Relaxed crystal structures

Cu4O(AsO4)2 (P21/c), relaxed in r2SCAN:
{"group": "P2_1/c", "cell": {"a": 9.709, "b": 8.25, "c": 9.803, "beta": 116.4}, "sites": [["Cu", "4e", -0.0255, 0.1876, -0.0217], ["Cu", "4e", 0.3157, 0.7085, 0.9804], ["Cu", "4e", 0.3293, 0.1816, 0.5069], ["Cu", "4e", 0.3574, 0.0871, 0.8407], ["As", "4e", -0.0015, 0.5028, 0.1977], ["As", "4e", 0.3655, 0.4931, 0.7295], ["O", "4e", 0.0138, -0.0027, 0.1352], ["O", "4e", 0.0868, 0.6688, 0.9026], ["O", "4e", 0.0963, 0.1656, 0.4108], ["O", "4e", 0.1793, 0.5302, 0.226], ["O", "4e", 0.2715, 0.6446, 0.609], ["O", "4e", 0.2976, 0.1901, 0.1551], ["O", "4e", 0.3275, 0.5065, 0.8844], ["O", "4e", 0.442, 0.0107, 0.7021], ["O", "4e", 0.4994, 0.1991, 0.0005]]}
